Relaxed crystal structures

Ti2Fe3OsSi2 (R3m), relaxed in r2SCAN:
{"group": "R3m", "cell": {"a": 4.067, "c": 19.958}, "sites": [["Si", "3a", 0, 0, 0.998], ["Os", "3a", 0, 0, 0.1256], ["Ti", "3a", 0, 0, 0.2533], ["Fe", "3a", 0, 0, 0.3739], ["Si", "3a", 0, 0, 0.5035], ["Fe", "3a", 0, 0, 0.6252], ["Ti", "3a", 0, 0, 0.7468], ["Fe", "3a", 0, 0, 0.8769]]}

TiReCoSi (F-43m), relaxed in r2SCAN:
{"group": "F-43m", "cell": {"a": 5.888}, "sites": [["Co", "4c", 0.25, 0.25, 0.25], ["Re", "4d", 0.75, 0.75, 0.75], ["Ti", "4b", 0.5, 0.5, 0.5], ["Si", "4a", 0, 0, 0]]}

TiMnIrSi (F-43m), relaxed in r2SCAN:
{"group": "F-43m", "cell": {"a": 5.88}, "sites": [["Mn", "4c", 0.25, 0.25, 0.25], ["Ir", "4d", 0.75, 0.75, 0.75], ["Ti", "4b", 0.5, 0.5, 0.5], ["Si", "4a", 0, 0, 0]]}
